Relaxed structures from a DFT study of these cases:
- the reaction AlCl3* + pyridine(g) → AlCl3(py)* (py = pyridine) at a top Al atom (originally bonded to 3 O) on bare amorphous Al2O3
- the reaction AlCl3(py)* + 3 H* (on O) → Al vacancy holding 3 H + AlCl3(py)(g) (py = pyridine) at a top Al atom (originally bonded to 3 O) on bare amorphous Al2O3
- the reaction Al* + 3 HCl(g) + pyridine(g) → Al vacancy holding 3 H + AlCl3(py)(g) (py = pyridine) at a top Al atom (originally bonded to 3 O) on bare amorphous Al2O3
- a top Al atom (originally bonded to 3 O) carrying 3 Cl (the surface has 3 H on its O atoms) on bare amorphous Al2O3
- a top Al atom (originally bonded to 3 O) carrying 3 Cl and 1 py (the surface has 3 H on its O atoms; py = pyridine) on bare amorphous Al2O3

They can include metastable forms and reference structures, such as a clean host or a free molecule. Learned potentials proposed many of the starting structures, and made any amorphous part.

A slab (Al36C5Cl3H14NO57), relaxed in r2SCAN+rVV10 with the first 52 atoms held:
116
Lattice="10.3634 0 0 -0.0736 10.699 0 0 0 30" pbc="T T F"
H 0.559 4.656 6
H 9.607 0.713 6.199
H 5.632 10.403 6.731
O 0.467 5.129 6.829
O 9.748 10.666 6.761
H 9.216 6.821 7.071
O 5.081 10.394 7.52
H 5.85 3.325 7.611
H 1.074 0.032 7.696
O 8.667 6.339 7.703
O 9.895 2.857 7.856
O 7.309 9.059 7.923
O 7.394 1.112 8.008
O 5.21 2.731 8.013
O 2.407 3.369 8.13
Al 9.449 4.684 8.081
Al 1.776 5.05 8.104
O 2.843 6.349 8.106
Al 8.641 10.293 8.097
O 1.708 0.529 8.281
Al 1.059 2.227 8.485
Al 5.694 1.061 8.626
O 7.882 4.029 8.639
O 9.609 8.793 8.656
Al 8.473 2.212 8.85
Al 5.698 9.097 8.78
Al 8.071 7.672 8.858
O 3.776 9.044 9.201
Al 3.864 3.176 9.336
O 0.419 4.942 9.326
O 9.387 0.712 9.424
Al 3.141 7.388 9.432
O 4.031 1.361 9.509
O 6.329 7.542 9.528
Al 2.936 10.63 9.5
O 5.972 10.427 9.972
Al 6.879 4.149 10.114
O 0.801 2.328 10.245
O 5.134 4.168 10.174
Al 10.305 8.272 10.16
O 1.593 7.613 10.329
O 9.011 7.104 10.36
O 7.605 2.534 10.503
O 2.728 4.054 10.619
Al 0.226 0.58 10.739
O 4.096 6.629 10.674
Al 0.954 4.024 10.781
O 1.936 10.629 10.955
O 7.274 5.504 11.122
Al 5.875 6.843 11.183
O 9.971 9.604 11.252
Al 4.009 4.947 11.604
Al 5.91 10.137 11.713
Al 8.931 6.014 11.793
O 10.168 4.647 11.95
Al 8.108 1.854 12.043
Al 1.731 7.185 12.049
O 9.801 1.362 12.162
O 6.284 8.397 12.174
O 2.286 5.632 12.529
O 5.297 5.832 12.534
O 0.014 7.342 12.521
O 7.187 0.436 12.61
O 4.365 10.471 12.596
Al 2.471 10.283 12.666
O 2.627 8.414 12.914
Al 9.968 9.024 12.926
O 3.897 3.982 13.268
O 2.25 1.374 13.359
O 7.716 2.895 13.426
O 0.832 10.125 13.512
O 8.664 5.636 13.615
Al 0.439 1.205 13.658
Al 10.186 4.705 13.783
Al 6.897 8.354 13.864
O 8.491 9.107 13.867
Al 3.36 2.506 14.009
O 0.058 2.99 14.21
Al 2.588 5.098 14.196
Al 5.231 5.759 14.223
Al 7.843 0.071 14.426
Al 4.747 10.595 14.372
O 4.836 1.699 14.509
Al 6.301 2.731 14.569
Al 2.927 8.115 14.641
O 3.671 6.443 14.742
O 6.518 6.89 14.7
O 6.266 9.794 14.711
O 9.447 0.801 14.774
Al 8.823 2.468 14.932
O 0.981 5.5 14.914
O 6.139 4.447 15.013
Al 7.702 5.533 15.102
O 3.523 9.659 15.097
O 2.649 3.545 15.274
O 7.284 1.575 15.455
O 1.492 7.853 15.69
H 1.846 3.407 15.799
O 8.587 4.043 15.799
H 1.215 8.65 16.161
H 9.226 4.206 16.538
Cl 8.796 6.841 16.531
Al 1.016 6.315 16.678
H 3.25 8.117 17.342
N 3.009 6.061 17.405
Cl 0.478 4.299 17.648
C 3.74 7.181 17.573
H 2.964 4.021 17.68
C 3.577 4.903 17.769
C 5.044 7.175 18.027
H 5.581 8.11 18.111
C 4.875 4.813 18.248
C 5.635 5.965 18.366
H 5.272 3.844 18.518
Cl 0.707 7.603 18.484
H 6.658 5.93 18.72

A slab (Al36C5Cl3H14NO57), relaxed in r2SCAN+rVV10 with the first 52 atoms held:
116
Lattice="10.3634 0 0 -0.0736 10.699 0 0 0 30" pbc="T T F"
H 0.559 4.656 6
H 9.607 0.713 6.199
H 5.632 10.403 6.731
O 0.467 5.129 6.829
O 9.748 10.666 6.761
H 9.216 6.821 7.071
O 5.081 10.394 7.52
H 5.85 3.325 7.611
H 1.074 0.032 7.696
O 8.667 6.339 7.703
O 9.895 2.857 7.856
O 7.309 9.059 7.923
O 7.394 1.112 8.008
O 5.21 2.731 8.013
O 2.407 3.369 8.13
Al 9.449 4.684 8.081
Al 1.776 5.05 8.104
O 2.843 6.349 8.106
Al 8.641 10.293 8.097
O 1.708 0.529 8.281
Al 1.059 2.227 8.485
Al 5.694 1.061 8.626
O 7.882 4.029 8.639
O 9.609 8.793 8.656
Al 8.473 2.212 8.85
Al 5.698 9.097 8.78
Al 8.071 7.672 8.858
O 3.776 9.044 9.201
Al 3.864 3.176 9.336
O 0.419 4.942 9.326
O 9.387 0.712 9.424
Al 3.141 7.388 9.432
O 4.031 1.361 9.509
O 6.329 7.542 9.528
Al 2.936 10.63 9.5
O 5.972 10.427 9.972
Al 6.879 4.149 10.114
O 0.801 2.328 10.245
O 5.134 4.168 10.174
Al 10.305 8.272 10.16
O 1.593 7.613 10.329
O 9.011 7.104 10.36
O 7.605 2.534 10.503
O 2.728 4.054 10.619
Al 0.226 0.58 10.739
O 4.096 6.629 10.674
Al 0.954 4.024 10.781
O 1.936 10.629 10.955
O 7.274 5.504 11.122
Al 5.875 6.843 11.183
O 9.971 9.604 11.252
Al 4.009 4.947 11.604
Al 5.906 10.139 11.713
Al 8.929 6.011 11.785
O 10.153 4.636 11.935
Al 8.108 1.855 12.042
Al 1.731 7.188 12.055
O 9.799 1.353 12.166
O 6.284 8.397 12.175
O 2.263 5.626 12.532
O 5.305 5.826 12.534
O 0.007 7.344 12.521
O 7.187 0.435 12.609
O 4.363 10.473 12.592
Al 2.466 10.283 12.675
O 2.614 8.426 12.92
Al 9.956 9.026 12.914
O 3.878 3.979 13.258
O 2.242 1.369 13.376
O 7.711 2.895 13.424
O 0.816 10.116 13.535
O 8.668 5.63 13.603
Al 0.431 1.206 13.669
Al 10.189 4.69 13.76
Al 6.894 8.361 13.863
O 8.49 9.111 13.873
Al 3.351 2.512 14.025
O 0.043 2.984 14.203
Al 2.594 5.108 14.211
Al 5.229 5.782 14.227
Al 7.832 0.082 14.423
Al 4.742 10.604 14.368
O 4.834 1.703 14.499
Al 6.289 2.739 14.566
O 3.671 6.486 14.678
O 6.538 6.895 14.71
Al 2.927 8.132 14.659
O 6.26 9.799 14.707
O 9.439 0.802 14.79
Al 8.812 2.476 14.932
O 0.962 5.479 14.901
O 6.136 4.457 14.998
Al 7.699 5.52 15.072
O 3.506 9.688 15.093
O 2.7 3.568 15.295
O 7.275 1.584 15.454
O 1.44 7.889 15.652
H 0.856 8.657 15.651
O 8.574 4.059 15.797
H 2.037 3.472 15.99
Cl 8.89 6.913 16.443
H 9.208 4.206 16.551
Al 0.979 6.311 16.602
Cl 3.043 5.998 17.428
Cl 0.351 4.348 17.709
H 2.173 8.785 17.729
N 0.673 7.497 18.32
C 1.452 8.574 18.507
H 9.555 6.298 19.095
C 10.157 7.176 19.279
C 1.362 9.372 19.633
H 2.006 10.235 19.724
C 10.023 7.913 20.443
C 0.45 9.036 20.624
H 9.3 7.604 21.186
H 0.361 9.639 21.519

A slab (Al36C5Cl3H14NO57), relaxed in r2SCAN+rVV10 with the first 52 atoms held:
116
Lattice="10.3634 0 0 -0.0736 10.699 0 0 0 30" pbc="T T F"
H 0.559 4.656 6
H 9.607 0.713 6.199
H 5.632 10.403 6.731
O 0.467 5.129 6.829
O 9.748 10.666 6.761
H 9.216 6.821 7.071
O 5.081 10.394 7.52
H 5.85 3.325 7.611
H 1.074 0.032 7.696
O 8.667 6.339 7.703
O 9.895 2.857 7.856
O 7.309 9.059 7.923
O 7.394 1.112 8.008
O 5.21 2.731 8.013
O 2.407 3.369 8.13
Al 9.449 4.684 8.081
Al 1.776 5.05 8.104
O 2.843 6.349 8.106
Al 8.641 10.293 8.097
O 1.708 0.529 8.281
Al 1.059 2.227 8.485
Al 5.694 1.061 8.626
O 7.882 4.029 8.639
O 9.609 8.793 8.656
Al 8.473 2.212 8.85
Al 5.698 9.097 8.78
Al 8.071 7.672 8.858
O 3.776 9.044 9.201
Al 3.864 3.176 9.336
O 0.419 4.942 9.326
O 9.387 0.712 9.424
Al 3.141 7.388 9.432
O 4.031 1.361 9.509
O 6.329 7.542 9.528
Al 2.936 10.63 9.5
O 5.972 10.427 9.972
Al 6.879 4.149 10.114
O 0.801 2.328 10.245
O 5.134 4.168 10.174
Al 10.305 8.272 10.16
O 1.593 7.613 10.329
O 9.011 7.104 10.36
O 7.605 2.534 10.503
O 2.728 4.054 10.619
Al 0.226 0.58 10.739
O 4.096 6.629 10.674
Al 0.954 4.024 10.781
O 1.936 10.629 10.955
O 7.274 5.504 11.122
Al 5.875 6.843 11.183
O 9.971 9.604 11.252
Al 4.009 4.947 11.604
Al 5.856 10.176 11.718
Al 8.929 6.027 11.784
Al 8.102 1.877 12.022
O 10.2 4.683 11.991
Al 1.781 7.174 12.052
O 9.783 1.363 12.157
O 6.256 8.437 12.155
O 0.063 7.351 12.527
O 7.128 0.501 12.588
O 2.402 5.609 12.618
O 5.221 5.937 12.587
O 4.32 10.506 12.633
Al 2.436 10.311 12.671
O 4.51 3.561 12.881
Al 9.958 9.03 12.93
O 2.608 8.429 12.957
O 2.17 1.406 13.259
O 7.723 3.038 13.296
O 8.598 5.749 13.576
O 0.802 10.139 13.554
Al 0.379 1.217 13.672
Al 3.423 2.5 13.689
Al 10.039 4.713 13.84
Al 6.873 8.436 13.837
O 8.459 9.175 13.825
Al 6.076 2.9 14.216
O 0.036 3.009 14.245
Al 2.375 5.357 14.346
Al 5.191 5.934 14.273
Al 7.745 0.168 14.383
Al 4.69 10.66 14.44
O 4.695 1.713 14.598
O 6.479 7.022 14.741
Al 2.84 8.223 14.712
O 6.221 9.85 14.7
O 9.342 0.873 14.769
O 2.577 3.648 14.795
O 3.602 6.536 14.836
Al 8.676 2.541 14.859
H 1.656 3.343 14.989
O 6.09 4.566 14.959
O 0.783 5.584 15
Al 7.633 5.623 15.063
O 7.115 1.733 15.231
O 3.468 9.726 15.172
O 8.609 4.17 15.664
O 1.394 7.93 15.739
H 1.123 8.743 16.191
H 9.189 4.289 16.475
Cl 8.708 6.973 16.512
Al 0.756 6.45 16.782
H 2.543 3.961 17.36
N 2.723 6.012 17.413
C 3.225 4.775 17.557
H 3.09 8.034 17.626
C 3.53 7.05 17.706
Cl 0.114 4.518 17.831
C 4.533 4.533 17.942
H 4.883 3.513 18.017
C 4.845 6.891 18.099
C 5.366 5.608 18.211
H 5.448 7.765 18.307
H 6.397 5.455 18.509
Cl 0.563 7.841 18.521

A slab (Al36C5Cl3H14NO57), relaxed in r2SCAN+rVV10 with the first 52 atoms held:
116
Lattice="10.3634 0 0 -0.0736 10.699 0 0 0 30" pbc="T T F"
H 0.559 4.656 6
H 9.607 0.713 6.199
H 5.632 10.403 6.731
O 0.467 5.129 6.829
O 9.748 10.666 6.761
H 9.216 6.821 7.071
O 5.081 10.394 7.52
H 5.85 3.325 7.611
H 1.074 0.032 7.696
O 8.667 6.339 7.703
O 9.895 2.857 7.856
O 7.309 9.059 7.923
O 7.394 1.112 8.008
O 5.21 2.731 8.013
O 2.407 3.369 8.13
Al 9.449 4.684 8.081
Al 1.776 5.05 8.104
O 2.843 6.349 8.106
Al 8.641 10.293 8.097
O 1.708 0.529 8.281
Al 1.059 2.227 8.485
Al 5.694 1.061 8.626
O 7.882 4.029 8.639
O 9.609 8.793 8.656
Al 8.473 2.212 8.85
Al 5.698 9.097 8.78
Al 8.071 7.672 8.858
O 3.776 9.044 9.201
Al 3.864 3.176 9.336
O 0.419 4.942 9.326
O 9.387 0.712 9.424
Al 3.141 7.388 9.432
O 4.031 1.361 9.509
O 6.329 7.542 9.528
Al 2.936 10.63 9.5
O 5.972 10.427 9.972
Al 6.879 4.149 10.114
O 0.801 2.328 10.245
O 5.134 4.168 10.174
Al 10.305 8.272 10.16
O 1.593 7.613 10.329
O 9.011 7.104 10.36
O 7.605 2.534 10.503
O 2.728 4.054 10.619
Al 0.226 0.58 10.739
O 4.096 6.629 10.674
Al 0.954 4.024 10.781
O 1.936 10.629 10.955
O 7.274 5.504 11.122
Al 5.875 6.843 11.183
O 9.971 9.604 11.252
Al 4.009 4.947 11.604
Al 5.868 10.158 11.702
Al 8.929 6.045 11.785
Al 8.103 1.865 12.048
O 10.152 4.657 11.952
O 9.793 1.396 12.141
Al 1.808 7.18 12.055
O 6.266 8.417 12.145
O 0.064 7.335 12.516
O 7.184 0.431 12.57
O 2.435 5.623 12.629
O 5.208 5.938 12.623
O 4.346 10.52 12.587
Al 2.455 10.351 12.675
O 4.546 3.471 12.752
O 2.612 8.467 12.929
Al 9.995 9.025 12.922
O 2.198 1.451 13.292
O 7.626 2.863 13.454
O 0.807 10.176 13.53
O 8.56 5.697 13.585
Al 0.395 1.267 13.663
Al 3.396 2.594 13.802
Al 9.986 4.624 13.755
Al 6.868 8.404 13.821
O 8.485 9.088 13.838
Al 5.911 3.108 13.929
Al 7.808 0.066 14.314
O 10.314 2.996 14.264
Al 5.113 6.026 14.321
Al 4.787 0.004 14.368
Al 2.403 5.35 14.386
O 4.822 1.758 14.536
O 9.333 0.823 14.687
Al 2.763 8.314 14.716
O 6.229 9.842 14.66
O 0.704 5.597 14.809
O 6.487 7.027 14.772
O 2.874 3.817 14.879
O 6.007 4.599 14.922
O 3.545 6.649 14.908
Al 8.762 2.48 15.136
Al 7.576 5.566 15.065
H 0.576 6.562 15.077
O 3.448 9.826 15.097
O 7.21 1.535 15.53
O 1.235 7.95 15.509
H 0.68 8.702 15.728
O 8.514 4.174 15.783
H 6.87 1.36 16.41
H 1.468 3.693 16.797
Cl 8.506 6.725 16.847
Cl 9.669 2.203 17.431
H 3.707 4.504 17.397
Al 9.055 4.404 17.465
C 1.584 4.495 17.513
C 2.84 4.96 17.858
N 0.462 5.032 18.024
C 2.945 5.998 18.77
C 0.563 6.043 18.907
Cl 7.706 4.399 19.116
H 3.918 6.377 19.059
H 9.992 6.441 19.284
C 1.785 6.545 19.305
H 1.819 7.357 20.018

A slab (Al36C5Cl3H14NO57), relaxed in r2SCAN+rVV10 with the first 52 atoms held:
116
Lattice="10.3634 0 0 -0.0736 10.699 0 0 0 30" pbc="T T F"
H 0.559 4.656 6
H 9.607 0.713 6.199
H 5.632 10.403 6.731
O 0.467 5.129 6.829
O 9.748 10.666 6.761
H 9.216 6.821 7.071
O 5.081 10.394 7.52
H 5.85 3.325 7.611
H 1.074 0.032 7.696
O 8.667 6.339 7.703
O 9.895 2.857 7.856
O 7.309 9.059 7.923
O 7.394 1.112 8.008
O 5.21 2.731 8.013
O 2.407 3.369 8.13
Al 9.449 4.684 8.081
Al 1.776 5.05 8.104
O 2.843 6.349 8.106
Al 8.641 10.293 8.097
O 1.708 0.529 8.281
Al 1.059 2.227 8.485
Al 5.694 1.061 8.626
O 7.882 4.029 8.639
O 9.609 8.793 8.656
Al 8.473 2.212 8.85
Al 5.698 9.097 8.78
Al 8.071 7.672 8.858
O 3.776 9.044 9.201
Al 3.864 3.176 9.336
O 0.419 4.942 9.326
O 9.387 0.712 9.424
Al 3.141 7.388 9.432
O 4.031 1.361 9.509
O 6.329 7.542 9.528
Al 2.936 10.63 9.5
O 5.972 10.427 9.972
Al 6.879 4.149 10.114
O 0.801 2.328 10.245
O 5.134 4.168 10.174
Al 10.305 8.272 10.16
O 1.593 7.613 10.329
O 9.011 7.104 10.36
O 7.605 2.534 10.503
O 2.728 4.054 10.619
Al 0.226 0.58 10.739
O 4.096 6.629 10.674
Al 0.954 4.024 10.781
O 1.936 10.629 10.955
O 7.274 5.504 11.122
Al 5.875 6.843 11.183
O 9.971 9.604 11.252
Al 4.009 4.947 11.604
Al 5.887 10.149 11.701
Al 8.925 6.049 11.791
O 10.167 4.686 11.941
Al 8.105 1.825 12.022
O 9.796 1.389 12.137
Al 1.813 7.174 12.062
O 6.285 8.411 12.146
O 0.066 7.34 12.519
O 7.199 0.41 12.585
O 5.215 5.92 12.624
O 4.36 10.532 12.569
O 4.519 3.458 12.715
O 2.45 5.622 12.653
Al 2.463 10.35 12.676
O 2.623 8.474 12.919
Al 10.005 9.03 12.925
O 2.222 1.449 13.312
O 7.6 2.86 13.409
O 0.81 10.189 13.527
O 8.575 5.684 13.604
Al 0.41 1.28 13.657
Al 10.044 4.677 13.747
Al 3.411 2.595 13.822
Al 5.894 3.184 13.829
Al 6.894 8.404 13.825
O 8.51 9.1 13.87
O 10.307 3.02 14.186
Al 4.813 0.01 14.336
Al 5.148 6.043 14.33
Al 7.829 0.053 14.38
Al 2.438 5.361 14.43
O 4.904 1.779 14.528
O 9.348 0.874 14.691
Al 2.785 8.325 14.708
O 6.232 9.835 14.655
O 0.741 5.618 14.817
O 6.521 7.026 14.76
Al 8.681 2.535 14.945
O 2.906 3.816 14.896
O 6.044 4.596 14.895
O 3.578 6.673 14.907
Al 7.619 5.559 15.131
H 0.616 6.572 15.133
O 3.447 9.865 15.061
O 1.246 7.982 15.476
O 7.343 1.441 15.648
H 0.662 8.725 15.647
O 8.575 4.106 15.797
H 6.47 1.663 15.982
H 2.529 0.848 16.628
H 1.4 3.059 16.554
Cl 8.412 6.67 16.901
C 1.532 0.967 17.034
C 0.904 2.196 16.983
N 10.018 2.386 17.464
Al 9.225 4.297 17.479
C 0.797 10.591 17.616
H 1.279 9.623 17.692
C 9.376 1.337 18.013
C 9.95 0.082 18.107
Cl 0.705 5.175 18.118
H 8.385 1.543 18.393
H 9.324 9.973 18.568
Cl 7.663 3.98 18.894

A slab (Al36C5Cl3H14NO57), relaxed in r2SCAN+rVV10 with the first 52 atoms held:
116
Lattice="10.3634 0 0 -0.0736 10.699 0 0 0 30" pbc="T T F"
H 0.559 4.656 6
H 9.607 0.713 6.199
H 5.632 10.403 6.731
O 0.467 5.129 6.829
O 9.748 10.666 6.761
H 9.216 6.821 7.071
O 5.081 10.394 7.52
H 5.85 3.325 7.611
H 1.074 0.032 7.696
O 8.667 6.339 7.703
O 9.895 2.857 7.856
O 7.309 9.059 7.923
O 7.394 1.112 8.008
O 5.21 2.731 8.013
O 2.407 3.369 8.13
Al 9.449 4.684 8.081
Al 1.776 5.05 8.104
O 2.843 6.349 8.106
Al 8.641 10.293 8.097
O 1.708 0.529 8.281
Al 1.059 2.227 8.485
Al 5.694 1.061 8.626
O 7.882 4.029 8.639
O 9.609 8.793 8.656
Al 8.473 2.212 8.85
Al 5.698 9.097 8.78
Al 8.071 7.672 8.858
O 3.776 9.044 9.201
Al 3.864 3.176 9.336
O 0.419 4.942 9.326
O 9.387 0.712 9.424
Al 3.141 7.388 9.432
O 4.031 1.361 9.509
O 6.329 7.542 9.528
Al 2.936 10.63 9.5
O 5.972 10.427 9.972
Al 6.879 4.149 10.114
O 0.801 2.328 10.245
O 5.134 4.168 10.174
Al 10.305 8.272 10.16
O 1.593 7.613 10.329
O 9.011 7.104 10.36
O 7.605 2.534 10.503
O 2.728 4.054 10.619
Al 0.226 0.58 10.739
O 4.096 6.629 10.674
Al 0.954 4.024 10.781
O 1.936 10.629 10.955
O 7.274 5.504 11.122
Al 5.875 6.843 11.183
O 9.971 9.604 11.252
Al 4.009 4.947 11.604
Al 5.887 10.149 11.701
Al 8.926 6.049 11.792
O 10.167 4.686 11.94
Al 8.105 1.825 12.022
O 9.796 1.389 12.137
Al 1.812 7.173 12.062
O 6.285 8.41 12.147
O 0.065 7.34 12.519
O 7.199 0.41 12.585
O 5.215 5.92 12.624
O 4.36 10.532 12.568
O 4.517 3.458 12.716
O 2.45 5.622 12.654
Al 2.463 10.349 12.678
O 2.622 8.474 12.919
Al 10.004 9.03 12.925
O 2.222 1.448 13.313
O 7.6 2.86 13.409
O 0.809 10.189 13.527
O 8.574 5.683 13.604
Al 0.41 1.28 13.658
Al 10.043 4.676 13.747
Al 3.41 2.595 13.823
Al 5.894 3.185 13.828
Al 6.894 8.403 13.825
O 8.51 9.1 13.869
O 10.307 3.019 14.187
Al 4.812 0.011 14.334
Al 5.148 6.042 14.33
Al 7.828 0.053 14.379
Al 2.438 5.361 14.43
O 4.904 1.78 14.528
O 9.347 0.873 14.691
Al 2.785 8.326 14.708
O 6.231 9.835 14.655
O 0.74 5.618 14.816
O 6.52 7.026 14.761
Al 8.68 2.534 14.946
O 2.904 3.816 14.897
O 6.045 4.596 14.896
O 3.579 6.674 14.906
Al 7.621 5.56 15.131
H 0.613 6.57 15.132
O 3.444 9.868 15.058
O 1.247 7.984 15.478
O 7.342 1.441 15.648
H 0.664 8.728 15.644
O 8.574 4.106 15.798
H 6.467 1.664 15.977
H 2.501 0.804 16.644
H 1.399 3.03 16.561
Cl 8.431 6.677 16.89
C 1.506 0.937 17.048
C 0.893 2.174 16.991
N 10.008 2.38 17.468
Al 9.232 4.297 17.477
C 0.755 10.571 17.632
H 1.224 9.597 17.712
C 9.352 1.341 18.019
C 9.91 0.08 18.119
Cl 0.719 5.165 18.106
H 8.362 1.561 18.396
H 9.272 9.98 18.582
Cl 7.673 4.004 18.901
